Relaxed structures from a DFT study of these cases:
- a 2-atom Ta cluster on bare TiN(111), ending in Ti
- a single Ta adatom on bare TiN(111), ending in Ti
- a 3-atom Ta cluster on bare TiN(111), ending in Ti
- a 4-atom Ta cluster on bare TiN(111), ending in Ti
- a 5-atom Ta cluster on bare TiN(111), ending in Ti
- a 6-atom Ta cluster on bare TiN(111), ending in Ti

They can include metastable forms and reference structures, such as a clean host or a free molecule. Learned potentials proposed many of the starting structures, and made any amorphous part.

A slab (N36O12Ta6Ti48), relaxed in RPBE with the first 48 atoms held:
102
Lattice="10.3475 0 0 -5.1737 8.9612 0 0 0 26.7" pbc="T T F"
O 1.725 0 2
O 6.898 0 2
O -0.862 1.494 2
O 4.311 1.494 2
O 1.725 2.987 2
O 6.898 2.987 2
O -0.862 4.481 2
O 4.311 4.481 2
O -3.449 5.974 2
O 1.725 5.974 2
O -0.862 7.468 2
O 4.311 7.468 2
Ti 3.449 0 2.95
Ti 8.623 0 2.95
Ti 0.862 1.494 2.95
Ti 6.036 1.494 2.95
Ti -1.725 2.987 2.95
Ti 3.449 2.987 2.95
Ti 0.862 4.481 2.95
Ti 6.036 4.481 2.95
Ti -1.725 5.974 2.95
Ti 3.449 5.974 2.95
Ti -4.312 7.468 2.95
Ti 0.862 7.468 2.95
N 0 0 4.17
N 5.174 0 4.17
N 2.587 1.494 4.17
N 7.761 1.494 4.17
N 0 2.987 4.17
N 5.174 2.987 4.17
N -2.587 4.481 4.17
N 2.587 4.481 4.17
N 0 5.974 4.17
N 5.174 5.974 4.17
N -2.587 7.468 4.17
N 2.587 7.468 4.17
Ti 1.725 0 5.389
Ti 6.898 0 5.389
Ti -0.862 1.494 5.389
Ti 4.311 1.494 5.389
Ti 1.725 2.987 5.389
Ti 6.898 2.987 5.389
Ti -0.862 4.481 5.389
Ti 4.311 4.481 5.389
Ti -3.449 5.974 5.389
Ti 1.725 5.974 5.389
Ti -0.862 7.468 5.389
Ti 4.311 7.468 5.389
N 3.447 0.005 6.657
N 0.851 1.492 6.663
N 6.033 1.498 6.651
N -1.728 2.992 6.657
N 3.443 2.982 6.654
N 0.855 4.473 6.661
N 6.043 4.484 6.654
N -1.717 5.983 6.663
N 3.454 5.966 6.656
N -4.301 7.471 6.661
N 0.866 7.468 6.657
N 3.447 8.958 6.656
Ti 5.174 0.009 7.9
Ti 2.558 1.49 7.925
Ti 7.753 1.498 7.9
Ti -0.015 2.986 7.931
Ti 5.172 2.991 7.895
Ti -2.57 4.504 7.925
Ti 2.564 4.474 7.911
Ti 0.02 5.976 7.922
Ti 5.191 5.991 7.911
Ti 2.603 7.439 7.898
Ti -2.578 7.48 7.931
Ti 5.162 8.945 7.922
N 6.883 0.027 9.123
N 4.33 1.501 9.134
N 9.478 1.488 9.135
N 6.882 2.975 9.134
N 4.306 4.49 9.081
N -0.854 7.471 9.135
N 1.719 0 9.187
N 1.692 2.978 9.174
N -0.859 4.486 9.187
N 1.735 5.949 9.183
N -3.425 5.998 9.174
N 4.328 7.446 9.183
Ti 8.576 0.03 10.248
Ti 0.86 7.523 10.248
Ti 3.524 0.028 10.337
Ti 0.852 1.476 10.331
Ti 8.561 2.936 10.337
Ti 3.458 2.988 10.274
Ti 0.857 4.469 10.327
Ti 6.03 4.473 10.274
Ti 3.466 5.945 10.278
Ti -1.704 5.974 10.331
Ti -4.299 7.467 10.327
Ti 5.99 1.573 10.554
Ta 8.029 1.129 12.573
Ta 3.376 1.49 12.606
Ta 7.369 3.795 12.606
Ta 4.623 3.941 12.567
Ta 0.181 8.547 12.574
Ta 5.79 1.919 13.783
